Relaxed structures: Fd-3m YPt2(111) on Fm-3m ZrO2(111)

3 cells of YPt2(111) on 7 of ZrO2(111), with [1-21] along [2-31]; the film is strained by +1.7% and +1.7% in the plane and −0.9% along its normal. The learned potential PET-MAD placed the film on the substrate, for up to three pairs of terminations. DFT then relaxed up to 6 Å on each side of the interface, with the rest of the substrate held and the rest of the film rigid, and the same atoms of each slab alone.

The interface (98 O, 36 Pt, 18 Y and 49 Zr atoms), relaxed in r2SCAN+rVV10:
201
Lattice="-1.7963 9.3339 0 -7.1852 -6.2226 0 0 0 46.08" pbc="T T F"
O -7.182 -4.148 6.932
O -5.386 -1.037 6.932
O -1.793 -1.037 6.932
O -7.182 2.074 6.932
O -3.59 2.074 6.932
O -5.386 5.186 6.932
O -1.793 5.186 6.932
Zr -5.391 -3.12 7.726
Zr -7.187 -0.008 7.726
Zr -3.594 -0.008 7.726
Zr -5.391 3.103 7.726
Zr -1.798 3.103 7.726
Zr -3.594 6.214 7.726
Zr -1.798 9.326 7.726
O -7.183 -2.076 8.466
O -3.591 -2.076 8.466
O -5.387 1.035 8.466
O -1.794 1.035 8.466
O -7.183 4.146 8.466
O -3.591 4.146 8.466
O -1.794 7.258 8.466
O -5.388 -3.113 9.874
O -7.184 -0.002 9.874
O -3.592 -0.002 9.874
O -5.388 3.109 9.874
O -1.796 3.109 9.874
O -3.592 6.221 9.874
O -1.796 9.332 9.874
Zr -7.19 -2.076 10.62
Zr -3.597 -2.076 10.62
Zr -5.393 1.035 10.62
Zr -1.801 1.035 10.62
Zr -7.19 4.146 10.62
Zr -3.597 4.146 10.62
Zr -1.801 7.257 10.62
O -7.184 -4.15 11.348
O -5.388 -1.039 11.348
O -1.796 -1.039 11.348
O -7.184 2.073 11.348
O -3.592 2.072 11.348
O -5.388 5.184 11.348
O -1.796 5.184 11.348
O -7.185 -2.074 12.818
O -3.593 -2.074 12.818
O -5.389 1.037 12.818
O -1.796 1.037 12.818
O -7.185 4.148 12.818
O -3.593 4.148 12.818
O -1.796 7.26 12.818
Zr -7.185 -4.148 13.552
Zr -5.389 -1.037 13.552
Zr -1.796 -1.037 13.552
Zr -7.185 2.074 13.552
Zr -3.593 2.074 13.552
Zr -5.389 5.186 13.552
Zr -1.796 5.186 13.552
O -5.389 -3.111 14.285
O -7.185 0 14.285
O -3.593 0 14.285
O 0 0 14.285
O -5.389 3.111 14.285
O -1.796 3.111 14.285
O -3.593 6.223 14.285
O -7.185 -4.148 15.752
O -5.389 -1.037 15.752
O -1.796 -1.037 15.752
O -7.185 2.074 15.752
O -3.593 2.074 15.752
O -5.389 5.186 15.752
O -1.796 5.186 15.752
Zr -5.389 -3.111 16.485
Zr -7.185 0 16.485
Zr -3.593 0 16.485
Zr 0 0 16.485
Zr -5.389 3.111 16.485
Zr -1.796 3.111 16.485
Zr -3.593 6.223 16.485
O -7.185 -2.074 17.218
O -3.593 -2.074 17.218
O -5.389 1.037 17.218
O -1.796 1.037 17.218
O -7.185 4.148 17.218
O -3.593 4.148 17.218
O -1.796 7.26 17.218
O -5.389 -3.111 18.685
O -7.185 0 18.685
O -3.593 0 18.685
O 0 0 18.685
O -5.389 3.111 18.685
O -1.796 3.111 18.685
O -3.593 6.223 18.685
Zr -7.185 -2.074 19.418
Zr -3.593 -2.074 19.418
Zr -5.389 1.037 19.418
Zr -1.796 1.037 19.418
Zr -7.185 4.148 19.418
Zr -3.593 4.148 19.418
Zr -1.796 7.26 19.418
O -7.185 -4.148 20.152
O -5.389 -1.037 20.152
O -1.796 -1.037 20.152
O -7.185 2.074 20.152
O -3.593 2.074 20.152
O -5.389 5.186 20.152
O -1.796 5.186 20.152
O -7.22 -2.107 21.523
O -3.592 -2.133 21.629
O -5.445 1.075 21.631
O -1.784 1.101 21.558
O -7.186 4.11 21.63
O -3.614 4.139 21.678
O -1.719 7.282 21.651
Zr -7.204 -4.115 22.245
Zr -5.303 -1.038 22.338
Zr -5.427 5.165 22.326
Zr -1.796 -0.956 22.364
Zr -7.194 2.045 22.398
Zr -3.591 2.075 22.411
Zr -1.752 5.158 22.354
O -3.566 0.056 22.914
O -3.493 6.31 23.025
O -5.501 -3.098 23.079
O -7.087 -0.234 23.082
O -0.124 0.13 23.176
O -5.456 3.051 23.201
O -1.735 3.097 23.169
O -5.307 5.332 24.373
O -7.501 1.687 24.546
O -5.059 -1.035 24.646
O -1.942 -0.99 24.621
O -3.579 2.133 24.701
O -1.841 5.318 24.676
O -7.428 4.215 24.987
Zr -3.62 6.322 25.118
O -7.163 -2.527 25.225
Zr -6.968 -0.334 25.235
Zr -5.226 -3.124 25.274
Zr -5.574 3.187 25.354
Zr -1.785 9.1 25.379
Zr -2.017 3.337 25.492
Zr -3.494 0.222 25.636
O -5.495 1.161 25.937
O -1.377 1.311 25.871
O -3.909 4.331 26.127
O -3.534 -2.477 26.386
O -2.257 7.325 26.551
O -6.517 -0.921 27.182
Y -4.738 5.475 27.994
Y -6.046 0.992 28.081
Y -0.92 1.525 28.094
Pt -7.019 3.749 28.149
Pt -1.688 4.237 28.181
Pt -3.305 -0.022 28.285
Y -2.181 7.658 28.726
Y -5.929 -2.203 28.876
Y -3.718 2.697 29.318
Pt -3.022 -1.96 30.346
Pt -7.58 -0.343 30.484
Pt -5.753 4.766 30.549
Pt -3.021 5.33 30.539
Pt -6.608 -5.089 30.571
Pt -4.848 0.037 30.618
Pt -6.617 2.23 30.597
Pt -2.14 0.599 30.704
Pt -1.173 3.268 30.712
Y -2.135 7.896 32.139
Y -5.685 -2.492 32.203
Y -3.958 2.724 32.391
Pt -6.365 0.638 32.741
Pt -4.557 5.888 32.706
Pt -0.865 1.654 32.781
Y -3.336 -0.394 33.243
Y -6.929 3.755 33.243
Y -1.54 4.792 33.243
Pt -6.928 -3.507 34.901
Pt -4.234 -2.987 34.897
Pt -6.03 -0.914 34.899
Pt -0.642 0.123 34.899
Pt -7.826 1.161 34.897
Pt -5.132 1.678 34.901
Pt -2.438 2.198 34.897
Pt -4.234 4.271 34.899
Pt -3.336 6.864 34.901
Y -3.333 -0.394 36.592
Y -6.925 3.754 36.592
Y -1.536 4.792 36.592
Pt -5.725 -2.468 37.028
Pt -3.929 2.717 37.028
Pt -2.132 7.903 37.028
Y -6.33 0.642 38.065
Y -0.941 1.679 38.065
Y -4.534 5.827 38.065
Pt -5.427 -4.059 39.117
Pt -7.264 -1.936 39.112
Pt -4.506 -1.408 39.118
Pt -1.875 -0.899 39.112
Pt -3.63 1.126 39.117
Pt -8.099 2.74 39.118
Pt -5.468 3.249 39.112
Pt -2.71 3.778 39.118
Pt -1.834 6.311 39.117

The strained slab of Fd-3m YPt2(111) alone (36 Pt and 18 Y atoms), relaxed in r2SCAN+rVV10:
54
Lattice="-1.7963 9.3339 0 -7.1852 -6.2226 0 0 0 25.6" pbc="T T F"
Y -6.235 0.755 7.216
Y -1.103 1.72 7.237
Y -4.541 5.663 7.221
Pt -3.448 -0.143 7.6
Pt -6.73 3.664 7.594
Pt -1.794 4.63 7.601
Y -5.746 -2.457 8.416
Y -2.159 7.879 8.415
Y -3.947 2.709 8.491
Pt -6.646 -5.069 9.707
Pt -3.029 -1.982 9.681
Pt -7.511 -0.393 9.676
Pt -4.828 0.09 9.927
Pt -2.13 0.61 9.871
Pt -6.649 2.193 9.884
Pt -1.219 3.234 9.876
Pt -5.753 4.789 9.877
Pt -3.02 5.309 9.927
Y -5.743 -2.481 11.602
Y -3.943 2.704 11.637
Y -2.15 7.891 11.601
Pt -6.423 0.585 12.017
Pt -0.888 1.645 12.014
Pt -4.581 5.902 12.017
Y -3.354 -0.404 12.521
Y -6.947 3.745 12.521
Y -1.558 4.782 12.521
Pt -6.946 -3.517 14.179
Pt -4.252 -2.998 14.175
Pt -6.048 -0.924 14.176
Pt -0.66 0.113 14.176
Pt -7.844 1.151 14.175
Pt -5.15 1.668 14.179
Pt -2.455 2.188 14.175
Pt -4.252 4.261 14.176
Pt -3.353 6.854 14.179
Y -3.351 -0.404 15.87
Y -6.943 3.744 15.87
Y -1.554 4.781 15.87
Pt -5.743 -2.478 16.305
Pt -3.947 2.707 16.305
Pt -2.15 7.893 16.305
Y -6.348 0.632 17.342
Y -0.959 1.669 17.342
Y -4.551 5.817 17.342
Pt -5.445 -4.07 18.394
Pt -7.282 -1.946 18.39
Pt -4.524 -1.418 18.396
Pt -1.893 -0.909 18.39
Pt -3.648 1.116 18.394
Pt -8.117 2.73 18.396
Pt -5.486 3.239 18.39
Pt -2.728 3.767 18.396
Pt -1.852 6.301 18.394

The interface (98 O, 36 Pt, 18 Y and 49 Zr atoms), relaxed in r2SCAN+rVV10:
201
Lattice="-1.7963 9.3339 0 -7.1852 -6.2226 0 0 0 48" pbc="T T F"
O -7.182 -4.148 7.015
O -5.386 -1.037 7.015
O -1.793 -1.037 7.015
O -7.182 2.074 7.015
O -3.59 2.074 7.015
O -5.386 5.186 7.015
O -1.793 5.186 7.015
Zr -5.391 -3.12 7.809
Zr -7.187 -0.008 7.809
Zr -3.594 -0.008 7.809
Zr -5.391 3.103 7.809
Zr -1.798 3.103 7.809
Zr -3.594 6.214 7.809
Zr -1.798 9.326 7.809
O -7.183 -2.076 8.549
O -3.591 -2.076 8.549
O -5.387 1.035 8.549
O -1.794 1.035 8.549
O -7.183 4.146 8.549
O -3.591 4.146 8.549
O -1.794 7.258 8.549
O -5.388 -3.113 9.957
O -7.184 -0.002 9.957
O -3.592 -0.002 9.957
O -5.388 3.109 9.957
O -1.796 3.109 9.957
O -3.592 6.221 9.957
O -1.796 9.332 9.957
Zr -7.19 -2.076 10.702
Zr -3.597 -2.076 10.702
Zr -5.393 1.035 10.702
Zr -1.801 1.035 10.702
Zr -7.19 4.146 10.702
Zr -3.597 4.146 10.702
Zr -1.801 7.257 10.702
O -7.184 -4.15 11.431
O -5.388 -1.039 11.431
O -1.796 -1.039 11.431
O -7.184 2.073 11.431
O -3.592 2.072 11.431
O -5.388 5.184 11.431
O -1.796 5.184 11.431
O -7.185 -2.074 12.901
O -3.593 -2.074 12.901
O -5.389 1.037 12.901
O -1.796 1.037 12.901
O -7.185 4.148 12.901
O -3.593 4.148 12.901
O -1.796 7.26 12.901
Zr -7.185 -4.148 13.634
Zr -5.389 -1.037 13.634
Zr -1.796 -1.037 13.634
Zr -7.185 2.074 13.634
Zr -3.593 2.074 13.634
Zr -5.389 5.186 13.634
Zr -1.796 5.186 13.634
O -5.389 -3.111 14.368
O -7.185 0 14.368
O -3.593 0 14.368
O 0 0 14.368
O -5.389 3.111 14.368
O -1.796 3.111 14.368
O -3.593 6.223 14.368
O -7.185 -4.148 15.834
O -5.389 -1.037 15.834
O -1.796 -1.037 15.834
O -7.185 2.074 15.834
O -3.593 2.074 15.834
O -5.389 5.186 15.834
O -1.796 5.186 15.834
Zr -5.389 -3.111 16.568
Zr -7.185 0 16.568
Zr -3.593 0 16.568
Zr 0 0 16.568
Zr -5.389 3.111 16.568
Zr -1.796 3.111 16.568
Zr -3.593 6.223 16.568
O -7.185 -2.074 17.301
O -3.593 -2.074 17.301
O -5.389 1.037 17.301
O -1.796 1.037 17.301
O -7.185 4.148 17.301
O -3.593 4.148 17.301
O -1.796 7.26 17.301
O -5.389 -3.111 18.768
O -7.185 0 18.768
O -3.593 0 18.768
O 0 0 18.768
O -5.389 3.111 18.768
O -1.796 3.111 18.768
O -3.593 6.223 18.768
Zr -7.185 -2.074 19.501
Zr -3.593 -2.074 19.501
Zr -5.389 1.037 19.501
Zr -1.796 1.037 19.501
Zr -7.185 4.148 19.501
Zr -3.593 4.148 19.501
Zr -1.796 7.26 19.501
O -7.185 -4.148 20.235
O -5.389 -1.037 20.235
O -1.796 -1.037 20.235
O -7.185 2.074 20.235
O -3.593 2.074 20.235
O -5.389 5.186 20.235
O -1.796 5.186 20.235
O -3.596 -2.029 21.701
O -1.795 1.036 21.683
O -7.221 4.119 21.698
O -3.548 4.127 21.699
O -7.158 -2.1 21.758
O -5.379 1.07 21.759
O -1.829 7.249 21.758
Zr -5.401 -1.044 22.41
Zr -7.174 2.063 22.409
Zr -5.385 5.183 22.355
Zr -1.79 5.197 22.41
Zr -7.164 -4.192 22.458
Zr -1.84 -1.035 22.46
Zr -3.563 2.108 22.459
O -5.257 -3.158 23.24
O -7.182 -0.002 23.181
O -0.122 0 23.249
O -3.529 0.105 23.25
O -1.731 3.001 23.247
O -5.417 3.243 23.239
O -3.692 6.127 23.24
O -5.345 -1.029 24.519
O -7.216 2.101 24.517
O -1.804 5.139 24.52
O -6.965 -4.185 24.765
O -1.929 -1.213 24.759
O -3.671 2.279 24.76
Zr -7.183 -0.003 25.341
O -5.386 5.183 25.258
Zr -5.355 -2.88 25.388
Zr -0.104 -0.087 25.358
Zr -3.61 0.132 25.357
Zr -5.606 3.019 25.383
Zr -1.668 3.058 25.356
Zr -3.403 6.075 25.389
O -1.795 1.033 26.006
O -7.152 -1.977 26.108
O -5.488 1.013 26.104
O -1.723 7.179 26.11
O -4.02 -1.579 26.546
O -7.394 3.518 26.546
O -2.936 4.274 26.549
Y -4.156 -1.181 28.683
Y -7.646 3.163 28.68
Y -2.49 4.207 28.683
Pt -5.023 -3.656 30.017
Pt -1.449 -0.503 30.043
Pt -3.228 1.511 29.995
Pt -0.595 2.054 30.048
Pt -1.419 6.717 30.034
Pt -6.856 -1.54 30.076
Pt -5.971 1 30.075
Pt -5.064 3.636 30.061
Pt -4.173 6.195 30.063
Y -4.121 -1.05 31.797
Y -7.718 3.071 31.796
Y -2.3 4.112 31.794
Pt -6.481 -3.164 32.158
Pt -4.669 2.048 32.155
Pt -2.909 7.231 32.158
Y -7.111 -0.027 32.688
Y -1.722 1.006 32.676
Y -5.312 5.157 32.7
Pt -2.601 -1.589 34.35
Pt -6.194 2.56 34.35
Pt -0.805 3.597 34.35
Pt -6.194 -4.701 34.352
Pt -5.295 -2.109 34.354
Pt -4.398 0.484 34.352
Pt -3.499 3.077 34.354
Pt -2.601 5.67 34.352
Pt -1.703 8.262 34.354
Y -7.087 -0.032 35.99
Y -1.698 1.005 35.99
Y -5.29 5.154 35.99
Pt -4.093 -1.069 36.506
Pt -7.686 3.08 36.506
Pt -2.297 4.117 36.506
Y -6.49 -3.145 36.969
Y -4.694 2.04 36.969
Y -2.898 7.226 36.969
Pt -3.797 -2.64 38.642
Pt -5.601 -0.537 38.642
Pt -2.878 -0.027 38.638
Pt -0.213 0.5 38.642
Pt -7.39 1.508 38.642
Pt -2.001 2.545 38.642
Pt -6.471 4.121 38.638
Pt -3.805 4.649 38.642
Pt -1.082 5.158 38.638
Y -6.473 -3.145 40.256
Y -4.677 2.041 40.256
Y -2.881 7.226 40.256
Pt -7.097 -0.038 40.862
Pt -1.708 0.999 40.862
Pt -5.301 5.147 40.862

The strained slab of Fd-3m YPt2(111) alone (36 Pt and 18 Y atoms), relaxed in r2SCAN+rVV10:
54
Lattice="-1.7963 9.3339 0 -7.1852 -6.2226 0 0 0 25.6" pbc="T T F"
Y -4.157 -1.058 6.737
Y -7.759 3.091 6.737
Y -2.37 4.122 6.737
Pt -5.078 -3.844 8.059
Pt -6.66 -1.508 8.1
Pt -1.274 -0.471 8.103
Pt -6.097 1.143 8.099
Pt -3.281 1.343 8.059
Pt -0.707 2.18 8.099
Pt -4.866 3.677 8.103
Pt -4.3 6.327 8.1
Pt -1.485 6.526 8.059
Y -4.123 -1.05 9.834
Y -7.716 3.098 9.834
Y -2.329 4.133 9.835
Pt -6.495 -3.144 10.21
Pt -4.699 2.04 10.211
Pt -2.902 7.226 10.21
Y -7.119 -0.014 10.741
Y -1.728 1.023 10.741
Y -5.322 5.173 10.741
Pt -6.208 -4.692 12.408
Pt -5.309 -2.099 12.411
Pt -2.615 -1.58 12.406
Pt -4.411 0.494 12.408
Pt -6.207 2.569 12.406
Pt -3.513 3.086 12.411
Pt -0.818 3.606 12.406
Pt -2.615 5.679 12.408
Pt -1.717 8.272 12.411
Y -7.1 -0.022 14.047
Y -1.711 1.015 14.047
Y -5.304 5.163 14.047
Pt -4.107 -1.059 14.562
Pt -7.699 3.089 14.562
Pt -2.311 4.126 14.562
Y -6.504 -3.136 15.026
Y -4.708 2.049 15.026
Y -2.911 7.235 15.026
Pt -3.811 -2.631 16.698
Pt -5.615 -0.527 16.698
Pt -2.892 -0.018 16.695
Pt -0.226 0.51 16.698
Pt -7.403 1.518 16.698
Pt -2.014 2.555 16.698
Pt -6.485 4.13 16.695
Pt -3.819 4.658 16.698
Pt -1.096 5.168 16.695
Y -6.487 -3.135 18.313
Y -4.691 2.05 18.313
Y -2.895 7.236 18.313
Pt -7.111 -0.029 18.919
Pt -1.722 1.008 18.919
Pt -5.314 5.156 18.919

The interface (98 O, 36 Pt, 18 Y and 49 Zr atoms), relaxed in r2SCAN+rVV10:
201
Lattice="-1.7963 9.3339 0 -7.1852 -6.2226 0 0 0 46.08" pbc="T T F"
O -7.182 -4.148 6.831
O -5.386 -1.037 6.831
O -1.793 -1.037 6.831
O -7.182 2.074 6.831
O -3.59 2.074 6.831
O -5.386 5.186 6.831
O -1.793 5.186 6.831
Zr -5.391 -3.12 7.625
Zr -7.187 -0.008 7.625
Zr -3.594 -0.008 7.625
Zr -5.391 3.103 7.625
Zr -1.798 3.103 7.625
Zr -3.594 6.214 7.625
Zr -1.798 9.326 7.625
O -7.183 -2.076 8.365
O -3.591 -2.076 8.365
O -5.387 1.035 8.365
O -1.794 1.035 8.365
O -7.183 4.146 8.365
O -3.591 4.146 8.365
O -1.794 7.258 8.365
O -5.388 -3.113 9.773
O -7.184 -0.002 9.773
O -3.592 -0.002 9.773
O -5.388 3.109 9.773
O -1.796 3.109 9.773
O -3.592 6.221 9.773
O -1.796 9.332 9.773
Zr -7.19 -2.076 10.518
Zr -3.597 -2.076 10.518
Zr -5.393 1.035 10.518
Zr -1.801 1.035 10.518
Zr -7.19 4.146 10.518
Zr -3.597 4.146 10.518
Zr -1.801 7.257 10.518
O -7.184 -4.15 11.247
O -5.388 -1.039 11.247
O -1.796 -1.039 11.247
O -7.184 2.073 11.247
O -3.592 2.072 11.247
O -5.388 5.184 11.247
O -1.796 5.184 11.247
O -7.185 -2.074 12.717
O -3.593 -2.074 12.717
O -5.389 1.037 12.717
O -1.796 1.037 12.717
O -7.185 4.148 12.717
O -3.593 4.148 12.717
O -1.796 7.26 12.717
Zr -7.185 -4.148 13.45
Zr -5.389 -1.037 13.45
Zr -1.796 -1.037 13.45
Zr -7.185 2.074 13.45
Zr -3.593 2.074 13.45
Zr -5.389 5.186 13.45
Zr -1.796 5.186 13.45
O -5.389 -3.111 14.184
O -7.185 0 14.184
O -3.593 0 14.184
O 0 0 14.184
O -5.389 3.111 14.184
O -1.796 3.111 14.184
O -3.593 6.223 14.184
O -7.185 -4.148 15.65
O -5.389 -1.037 15.65
O -1.796 -1.037 15.65
O -7.185 2.074 15.65
O -3.593 2.074 15.65
O -5.389 5.186 15.65
O -1.796 5.186 15.65
Zr -5.389 -3.111 16.384
Zr -7.185 0 16.384
Zr -3.593 0 16.384
Zr 0 0 16.384
Zr -5.389 3.111 16.384
Zr -1.796 3.111 16.384
Zr -3.593 6.223 16.384
O -7.185 -2.074 17.117
O -3.593 -2.074 17.117
O -5.389 1.037 17.117
O -1.796 1.037 17.117
O -7.185 4.148 17.117
O -3.593 4.148 17.117
O -1.796 7.26 17.117
O -5.389 -3.111 18.584
O -7.185 0 18.584
O -3.593 0 18.584
O 0 0 18.584
O -5.389 3.111 18.584
O -1.796 3.111 18.584
O -3.593 6.223 18.584
Zr -7.185 -2.074 19.317
Zr -3.593 -2.074 19.317
Zr -5.389 1.037 19.317
Zr -1.796 1.037 19.317
Zr -7.185 4.148 19.317
Zr -3.593 4.148 19.317
Zr -1.796 7.26 19.317
O -7.185 -4.148 20.05
O -5.389 -1.037 20.05
O -1.796 -1.037 20.05
O -7.185 2.074 20.05
O -3.593 2.074 20.05
O -5.389 5.186 20.05
O -1.796 5.186 20.05
O -7.189 -2.083 21.514
O -3.593 -2.075 21.524
O -1.801 1.045 21.515
O -5.402 1.057 21.532
O -7.195 4.127 21.531
O -3.583 4.15 21.515
O -1.774 7.263 21.531
Zr -7.177 -4.161 22.245
Zr -3.608 2.073 22.244
Zr -1.791 5.199 22.244
Zr -5.387 -1.056 22.264
Zr -1.814 -1.031 22.265
Zr -7.186 2.075 22.265
Zr -5.375 5.196 22.266
O -5.395 -3.129 22.974
O -7.157 -0.041 23.013
O -3.605 0.013 22.973
O -0.051 -0.005 23.015
O -1.795 3.112 22.996
O -5.368 3.157 23.015
O -3.573 6.227 22.974
O -7.178 -4.146 24.421
O -5.329 -1.101 24.45
O -7.185 2.074 24.366
O -3.594 2.064 24.418
O -1.803 5.193 24.421
O -1.882 -1.058 24.453
O -5.364 5.273 24.452
Zr -1.798 3.111 25.089
Zr -5.399 -3.153 25.176
Zr -7.173 0.005 25.169
Zr -3.625 0.029 25.174
Zr -5.395 3.12 25.174
Zr -3.552 6.235 25.18
Zr -1.803 9.322 25.173
O -5.449 1.05 25.811
O -7.163 4.088 25.813
O -1.753 7.308 25.812
O -7.214 -2.097 25.887
O -1.804 1.074 25.888
O -3.558 4.134 25.887
O -3.598 -2.073 26.105
Pt -6.475 -2.63 27.953
Pt -2.636 0.682 27.957
Pt -3.486 5.05 27.962
Pt -5.478 0.097 28.087
Pt -6.337 4.554 28.078
Pt -2.583 7.793 28.091
Pt -7.2 -5.236 28.288
Y -3.603 -2.072 28.281
Pt -8.046 -0.514 28.263
Pt -4.517 2.629 28.284
Y -7.185 2.072 29.477
Y -1.8 3.103 29.604
Pt -5.949 -3.896 30.185
Pt -3.995 0.881 30.186
Pt -2.616 6.116 30.189
Y -6.312 -1.053 30.612
Y -1.359 -0.243 30.618
Y -4.92 4.402 30.613
Pt -8.381 1.03 32.242
Pt -5.681 1.558 32.24
Pt -7.493 3.626 32.235
Pt -7.49 -3.653 32.347
Pt -3.007 2.087 32.355
Pt -2.076 4.67 32.357
Pt -3.877 6.738 32.446
Pt -4.797 -3.127 32.452
Pt -3.904 -0.512 32.45
Y -6.577 -1.042 33.982
Y -1.188 -0.005 33.982
Y -4.78 4.143 33.982
Pt -3.581 -2.08 34.509
Pt -7.174 2.068 34.509
Pt -1.785 3.105 34.509
Y -5.981 -4.154 34.933
Y -4.184 1.032 34.933
Y -2.388 6.217 34.933
Pt -7.762 -2.076 36.683
Pt -5.08 -1.55 36.68
Pt -2.373 -1.039 36.683
Pt -6.877 0.509 36.688
Pt -1.488 1.546 36.688
Pt -8.673 2.598 36.68
Pt -5.966 3.109 36.683
Pt -3.284 3.635 36.68
Pt -5.081 5.695 36.688
Y -5.973 -4.156 38.159
Y -4.176 1.029 38.159
Y -2.38 6.215 38.159
Pt -6.56 -1.045 38.948
Pt -1.171 -0.008 38.948
Pt -4.764 4.141 38.948
Y -3.583 -2.085 39.239
Y -7.176 2.063 39.239
Y -1.787 3.1 39.239

The strained slab of Fd-3m YPt2(111) alone (36 Pt and 18 Y atoms), relaxed in r2SCAN+rVV10:
54
Lattice="-1.7963 9.3339 0 -7.1852 -6.2226 0 0 0 25.6" pbc="T T F"
Pt -7.226 -5.198 7.271
Pt -6.312 -2.555 7.272
Pt -8.072 -0.52 7.258
Pt -5.43 -0.012 7.271
Pt -2.683 0.517 7.258
Pt -4.515 2.631 7.272
Pt -6.276 4.666 7.258
Pt -3.633 5.173 7.271
Pt -2.719 7.816 7.272
Y -3.612 -2.066 8.388
Y -7.205 2.083 8.388
Y -1.816 3.12 8.388
Pt -5.99 -4.146 9.328
Pt -4.194 1.039 9.328
Pt -2.398 6.225 9.328
Y -6.608 -1.028 9.811
Y -1.219 0.009 9.811
Y -4.811 4.157 9.811
Pt -7.505 -3.624 11.452
Pt -4.811 -3.101 11.472
Pt -3.912 -0.511 11.471
Pt -8.404 1.047 11.472
Pt -5.708 1.562 11.452
Pt -3.015 2.084 11.472
Pt -7.505 3.637 11.471
Pt -2.116 4.674 11.471
Pt -3.912 6.747 11.452
Y -6.587 -1.037 13.098
Y -1.198 0 13.098
Y -4.79 4.149 13.098
Pt -3.591 -2.074 13.625
Pt -7.184 2.074 13.625
Pt -1.795 3.111 13.625
Y -5.991 -4.148 14.048
Y -4.194 1.038 14.048
Y -2.398 6.223 14.048
Pt -7.772 -2.071 15.798
Pt -5.09 -1.545 15.795
Pt -2.383 -1.034 15.798
Pt -6.887 0.515 15.803
Pt -1.498 1.552 15.803
Pt -8.683 2.604 15.795
Pt -5.976 3.115 15.798
Pt -3.294 3.641 15.795
Pt -5.091 5.701 15.803
Y -5.982 -4.151 17.275
Y -4.186 1.035 17.275
Y -2.39 6.22 17.275
Pt -6.57 -1.039 18.063
Pt -1.181 -0.002 18.063
Pt -4.774 4.146 18.063
Y -3.593 -2.079 18.354
Y -7.186 2.069 18.354
Y -1.797 3.106 18.354
